Relaxed structures from a DFT study of Al on Hf's site in a stack of monoclinic HfO2(010) between W(110) electrodes

They can include metastable forms and reference structures, such as a clean host or a free molecule. Learned potentials proposed many of the starting structures, and made any amorphous part.

A periodic cell (AlHf55O112W75), relaxed in r2SCAN:
243
Lattice="10.59 0 0 -1.6816 10.0883 0 0.0803 -0.7164 30.0287" pbc="T T T"
W 5.769 4.887 0.019
W 6.142 7.56 0.045
W 5.563 2.244 0.103
W 0.782 6.172 0.066
W 3.347 6.872 0.117
W 3.228 4.237 0.179
W 8.537 5.541 0.15
W 4.122 0.466 2.194
W 6.852 1.142 2.176
W 9.56 1.817 2.179
W 1.674 2.477 2.211
W 9.823 4.493 2.227
W 7.365 6.53 2.243
W 4.912 8.558 2.215
W 7.637 9.217 2.207
W -0.251 9.888 2.191
W 4.386 3.162 2.26
W 7.103 3.839 2.257
W 1.922 5.167 2.273
W 4.679 5.853 2.299
W -0.517 7.2 2.253
W 2.2 7.879 2.258
W 8.088 0.138 4.442
W 8.342 2.819 4.445
W 0.204 0.81 4.461
W 2.909 1.482 4.457
W 5.63 2.148 4.466
W 0.455 3.489 4.478
W 3.167 4.165 4.506
W 5.887 4.854 4.481
W 8.591 5.512 4.487
W 0.71 6.2 4.483
W 3.42 6.869 4.496
W 6.146 7.549 4.475
W 8.85 8.209 4.457
W 0.956 8.893 4.471
W 3.679 9.557 4.458
W 4.144 0.472 6.716
W 6.848 1.147 6.652
W 9.595 1.783 6.696
W 4.408 3.172 6.715
W 7.123 3.829 6.727
W -0.747 4.502 6.705
W 1.919 5.159 6.719
W 4.664 5.868 6.712
W 7.385 6.52 6.716
W -0.537 7.174 6.726
W 2.186 7.857 6.718
W 4.918 8.558 6.702
W 7.615 9.201 6.708
W -0.249 9.861 6.716
W 1.672 2.478 6.772
W 8.379 2.82 8.741
W 3.237 6.933 8.838
W 2.992 1.563 8.933
W 3.186 4.272 8.856
W 5.913 4.876 8.911
W 0.57 6.148 8.937
W 6.087 7.528 8.905
W 3.683 9.651 8.868
W 8.054 0.134 8.955
W 0.137 0.68 8.978
W 5.627 2.09 9.017
W 8.834 8.111 8.985
W 0.871 8.841 8.961
W 0.48 3.467 9.095
W 8.533 5.434 9.138
O 2.125 0.303 10.273
O 2.281 3.076 10.296
O 2.61 8.522 10.312
O 4.466 4.832 10.534
O -0.005 1.935 10.608
O 8.155 0.072 10.939
O 5.561 7.613 10.9
O 5.949 2.603 11.051
Hf 7.854 3.548 11.52
Hf 7.389 8.46 11.455
Hf 3.956 2.958 11.563
Hf 6.432 0.637 11.843
Hf 0.096 5.724 11.911
Hf 0.943 0.782 11.967
Hf 5.448 5.935 12.002
Al 1.982 8.512 12
O 1.804 6.842 12.469
O 2.652 1.753 12.605
O 7.897 1.881 12.688
O 7.126 6.897 12.755
O 9.245 4.414 12.854
O 3.218 9.496 12.853
O 8.536 9.511 12.927
O 4.012 4.424 13.023
O 6.619 4.457 13.015
O 0.64 9.327 12.967
O 1.234 4.509 13.089
O 5.169 1.918 13.239
O 5.81 9.482 13.225
O -0.814 6.894 13.294
O 4.408 6.896 13.399
O 0.049 1.835 13.454
Hf 2.704 5.771 14.031
Hf 3.634 0.73 14.09
Hf 8.907 0.757 14.111
Hf 8.099 5.778 14.096
Hf 0.083 3.543 14.531
Hf -0.752 8.562 14.508
Hf 5.355 3.555 14.571
Hf 4.544 8.578 14.566
O 2.716 7.55 15.121
O 3.636 2.468 15.201
O 8.91 2.501 15.194
O 8.137 7.517 15.205
O 2.332 -0.129 15.521
O 5.003 -0.113 15.602
O 10.297 -0.128 15.617
O 1.523 4.922 15.587
O 4.148 4.926 15.645
O 6.799 4.909 15.553
O 9.458 4.937 15.617
O 7.669 -0.109 15.658
O 0.981 2.494 16.027
O 6.276 2.451 15.991
O 0.141 7.514 16.003
O 5.446 7.513 16.013
Hf 2.723 3.534 16.699
Hf 8.011 3.523 16.695
Hf 1.872 8.566 16.68
Hf 7.2 8.572 16.697
Hf 6.287 0.732 17.14
Hf 0.973 0.75 17.123
Hf 0.145 5.781 17.125
Hf 5.427 5.791 17.144
O 2.721 1.78 17.767
O 8.005 1.796 17.793
O 1.889 6.839 17.775
O 7.177 6.824 17.782
O 9.299 4.399 18.147
O 3.17 9.443 18.142
O 1.357 4.401 18.248
O 3.998 4.408 18.174
O 6.639 4.387 18.22
O 0.515 9.437 18.214
O 8.467 9.443 18.154
O 5.82 9.429 18.254
O 0.076 1.792 18.618
O 5.37 1.796 18.62
O -0.748 6.825 18.619
O 4.526 6.838 18.625
Hf 8.919 0.74 19.294
Hf 3.634 0.753 19.279
Hf 2.782 5.795 19.301
Hf 8.082 5.772 19.284
Hf 0.071 3.526 19.736
Hf 5.358 3.533 19.73
Hf -0.746 8.556 19.721
Hf 4.543 8.576 19.744
O 3.609 2.496 20.357
O 8.911 2.487 20.362
O 2.8 7.523 20.404
O 8.108 7.505 20.366
O 2.359 -0.139 20.736
O 7.641 -0.131 20.749
O 6.789 4.915 20.727
O 4.995 -0.121 20.846
O 10.292 -0.138 20.829
O 1.5 4.933 20.764
O 4.143 4.911 20.882
O 9.439 4.912 20.864
O 0.983 2.479 21.204
O 6.258 2.466 21.205
O 0.166 7.519 21.222
O 5.468 7.49 21.19
Hf 2.703 3.541 21.901
Hf 7.98 3.53 21.877
Hf 7.189 8.549 21.862
Hf 1.891 8.591 21.902
Hf 1.003 0.719 22.299
Hf 0.146 5.787 22.347
Hf 6.246 0.77 22.352
Hf 5.409 5.796 22.366
O 2.742 1.792 22.927
O 8.012 1.769 22.943
O 7.173 6.84 23.029
O 1.877 6.883 23.062
O 6.597 4.359 23.339
O 5.813 9.36 23.307
O 1.336 4.388 23.429
O 3.943 4.444 23.441
O 9.27 4.36 23.395
O 8.508 9.35 23.362
O 0.535 9.451 23.418
O 3.178 9.462 23.381
O 0.106 1.744 23.768
O -0.706 6.823 23.84
O 4.491 6.855 23.848
O 5.355 1.864 23.864
Hf 8.907 0.631 24.364
Hf 3.59 0.806 24.515
Hf 8.096 5.743 24.451
Hf 2.747 5.802 24.532
Hf -0.008 3.43 24.939
Hf 4.563 8.657 24.907
Hf 5.283 3.59 24.991
Hf -0.652 8.597 25.002
O 7.381 0.133 25.619
O 9.079 2.176 25.623
O 3.479 2.545 25.635
O 6.69 4.993 25.723
O 2.389 -0.122 25.911
O 4.951 -0.036 25.935
O 1.322 4.947 25.915
O 8.554 7.207 25.852
O 3.083 7.41 25.948
O 10.138 -0.386 26.091
O 9.266 4.643 26.145
O 3.962 4.944 26.223
O 5.832 7.607 26.306
O 0.513 7.578 26.432
O 0.852 2.411 26.514
O 6.142 2.672 26.596
Hf 2.452 3.598 27.091
Hf 1.978 8.896 27.161
Hf -0.189 5.942 27.348
Hf 6.422 0.752 27.386
Hf 9.934 1.248 27.395
Hf 7.501 4.088 27.367
Hf 7.506 8.088 27.36
Hf 4.516 6.578 27.5
O 8.246 -0.273 27.917
O 8.213 2.185 27.924
O 4.006 8.731 27.896
O 8.527 6.063 28.219
O 0.663 4.337 28.344
O 6.014 5.289 28.263
O 4.524 0.868 28.427
O 2.36 2.408 28.775
W 3.024 0.707 29.889
W 3.743 8.71 29.905
W 8.177 -0.588 29.952
W 0.331 0.001 29.995
W 8.392 2.211 29.959
W 0.538 2.718 29.967
W 8.963 7.453 29.986
W 1.04 8.155 30

A periodic cell (AlHf55O112W75), relaxed in r2SCAN:
243
Lattice="10.59 0 0 -1.6816 10.0883 0 0.0803 -0.7164 30.0287" pbc="T T T"
W 5.791 4.875 0.018
W 6.165 7.55 0.04
W 5.585 2.232 0.105
W 0.808 6.16 0.06
W 3.369 6.86 0.115
W 3.25 4.224 0.175
W 8.558 5.528 0.15
W 4.149 0.451 2.191
W 6.88 1.126 2.175
W 9.588 1.801 2.177
W 1.701 2.46 2.207
W -0.739 4.477 2.224
W 7.393 6.515 2.24
W -0.488 7.184 2.249
W 4.941 8.544 2.211
W 7.666 9.201 2.204
W -0.223 9.872 2.188
W 4.413 3.146 2.258
W 7.132 3.823 2.256
W 1.949 5.151 2.268
W 4.709 5.838 2.293
W 2.228 7.864 2.255
W 8.122 0.122 4.44
W 8.373 2.802 4.444
W 0.235 0.791 4.461
W 2.938 1.462 4.456
W 5.663 2.131 4.465
W 0.484 3.468 4.474
W 3.198 4.147 4.498
W 5.92 4.835 4.476
W 8.623 5.494 4.486
W 0.74 6.182 4.477
W 3.452 6.852 4.488
W 6.181 7.532 4.471
W 8.883 8.193 4.456
W 0.986 8.875 4.47
W 3.712 9.541 4.453
W 4.18 0.453 6.713
W 6.887 1.131 6.651
W 9.629 1.762 6.7
W 4.443 3.149 6.708
W 7.162 3.81 6.735
W -0.714 4.478 6.7
W 1.951 5.135 6.699
W 4.706 5.846 6.695
W 7.425 6.5 6.709
W -0.5 7.151 6.732
W 2.223 7.839 6.706
W 4.96 8.54 6.689
W 7.657 9.184 6.71
W -0.207 9.834 6.733
W 1.706 2.452 6.768
W 8.415 2.8 8.754
W 3.22 4.245 8.827
W 3.299 6.891 8.794
W 3.74 9.631 8.841
W 3.024 1.526 8.942
W 5.945 4.867 8.918
W 0.627 6.133 8.905
W 6.143 7.507 8.891
W 8.088 0.117 8.964
W 0.175 0.662 8.989
W 5.648 2.081 9.017
W 8.868 8.095 9.001
W 0.917 8.83 8.979
W 0.509 3.45 9.079
W 8.58 5.427 9.172
O 2.118 0.285 10.28
O 2.289 3.074 10.264
O 2.827 8.381 10.294
O 4.425 4.853 10.515
O 0.012 1.945 10.577
O 8.147 0.04 10.946
O 5.592 7.603 10.862
O 5.939 2.664 11.037
Hf 7.842 3.609 11.512
Hf 7.389 8.443 11.49
Hf 3.935 2.989 11.554
Hf 6.434 0.716 11.829
Hf -0.03 5.797 11.897
Hf 0.945 0.768 12.002
Hf 5.436 5.921 11.968
Al 2.797 8.069 12.019
O 1.63 6.901 12.516
O 2.611 1.849 12.602
O 7.886 1.926 12.672
O 3.18 9.582 12.833
O 9.197 4.458 12.891
O 6.93 6.985 12.908
O 8.445 9.543 12.943
O 3.994 4.523 13.023
O 6.587 4.488 13.014
O 4.089 7.138 12.997
O 1.153 4.559 13.084
O 5.114 1.969 13.212
O -0.964 6.976 13.248
O 0.452 9.539 13.167
O 5.745 9.552 13.231
O 0 1.867 13.436
Hf 2.604 5.756 14.02
Hf 3.549 0.729 14.052
Hf 8.875 0.784 14.104
Hf 8.043 5.821 14.121
Hf 0.033 3.557 14.528
Hf -0.778 8.615 14.535
Hf 5.313 3.556 14.575
Hf 4.525 8.632 14.578
O 2.755 7.534 15.124
O 3.598 2.487 15.196
O 8.875 2.519 15.201
O 8.127 7.517 15.275
O 2.346 -0.103 15.633
O 4.996 -0.107 15.583
O 10.273 -0.097 15.623
O 1.483 4.926 15.583
O 6.759 4.913 15.564
O 4.108 4.954 15.623
O 9.417 4.957 15.626
O 7.641 -0.108 15.664
O 5.44 7.489 15.932
O 0.949 2.504 16.028
O 6.246 2.46 15.987
O 0.163 7.506 15.962
Hf 2.689 3.538 16.696
Hf 7.981 3.541 16.7
Hf 1.866 8.571 16.674
Hf 7.176 8.586 16.706
Hf 6.26 0.75 17.145
Hf 0.962 0.761 17.133
Hf 0.113 5.799 17.127
Hf 5.392 5.798 17.136
O 2.691 1.809 17.793
O 7.976 1.809 17.797
O 7.115 6.847 17.805
O 1.849 6.851 17.79
O 3.15 9.461 18.136
O 1.324 4.417 18.246
O 3.971 4.421 18.166
O 6.607 4.402 18.219
O 9.267 4.413 18.154
O 0.502 9.444 18.243
O 8.447 9.455 18.156
O 5.792 9.441 18.254
O 0.051 1.805 18.627
O 5.344 1.811 18.62
O -0.794 6.85 18.599
O 4.484 6.864 18.598
Hf 3.612 0.76 19.284
Hf 8.901 0.754 19.295
Hf 2.757 5.806 19.296
Hf 8.052 5.788 19.283
Hf 0.051 3.536 19.738
Hf 5.337 3.543 19.734
Hf -0.761 8.568 19.727
Hf 4.526 8.583 19.746
O 3.596 2.504 20.366
O 8.893 2.497 20.366
O 2.79 7.53 20.41
O 8.097 7.511 20.377
O 7.628 -0.123 20.75
O 6.772 4.923 20.73
O 2.347 -0.128 20.753
O 4.982 -0.113 20.845
O 10.278 -0.128 20.83
O 1.484 4.941 20.765
O 4.127 4.923 20.879
O 9.421 4.925 20.865
O 0.969 2.49 21.207
O 6.244 2.476 21.204
O 0.159 7.524 21.216
O 5.459 7.495 21.182
Hf 2.689 3.549 21.903
Hf 7.967 3.541 21.878
Hf 1.881 8.599 21.905
Hf 7.178 8.559 21.863
Hf 0.994 0.728 22.3
Hf 6.236 0.779 22.35
Hf 0.134 5.794 22.346
Hf 5.398 5.803 22.364
O 2.729 1.804 22.936
O 8.001 1.779 22.944
O 7.159 6.851 23.035
O 1.865 6.891 23.068
O 6.587 4.369 23.34
O 5.803 9.37 23.305
O 1.326 4.398 23.43
O 9.261 4.37 23.395
O 3.935 4.452 23.442
O 8.5 9.358 23.361
O 0.529 9.46 23.423
O 3.171 9.469 23.381
O 0.095 1.753 23.766
O -0.721 6.836 23.833
O 4.482 6.865 23.843
O 5.349 1.871 23.864
Hf 8.902 0.641 24.36
Hf 3.586 0.813 24.517
Hf 2.743 5.81 24.531
Hf 8.092 5.754 24.452
Hf -0.009 3.436 24.938
Hf 4.563 8.663 24.907
Hf 5.282 3.595 24.995
Hf -0.65 8.603 25.006
O 7.384 0.134 25.62
O 9.08 2.179 25.627
O 3.482 2.549 25.64
O 6.694 4.995 25.726
O 2.392 -0.117 25.918
O 4.954 -0.032 25.935
O 1.325 4.952 25.916
O 8.575 7.199 25.872
O 3.093 7.412 25.951
O 10.14 -0.386 26.087
O 9.272 4.644 26.139
O 3.966 4.947 26.223
O 5.844 7.608 26.298
O 0.529 7.579 26.418
O 0.857 2.415 26.509
O 6.15 2.672 26.594
Hf 2.456 3.603 27.094
Hf 1.987 8.896 27.16
Hf -0.18 5.947 27.339
Hf 6.431 0.754 27.386
Hf 9.945 1.249 27.391
Hf 7.514 4.087 27.365
Hf 7.513 8.09 27.363
Hf 4.53 6.578 27.495
O 8.258 -0.272 27.916
O 8.225 2.183 27.926
O 4.019 8.728 27.894
O 8.545 6.022 28.23
O 0.668 4.336 28.341
O 6.027 5.285 28.264
O 4.54 0.863 28.428
O 2.376 2.399 28.77
W 3.044 0.696 29.887
W 3.764 8.697 29.903
W 8.198 -0.597 29.951
W 0.353 -0.014 29.99
W 8.412 2.198 29.959
W 0.558 2.702 29.966
W 8.984 7.441 29.98
W 1.06 8.142 29.994
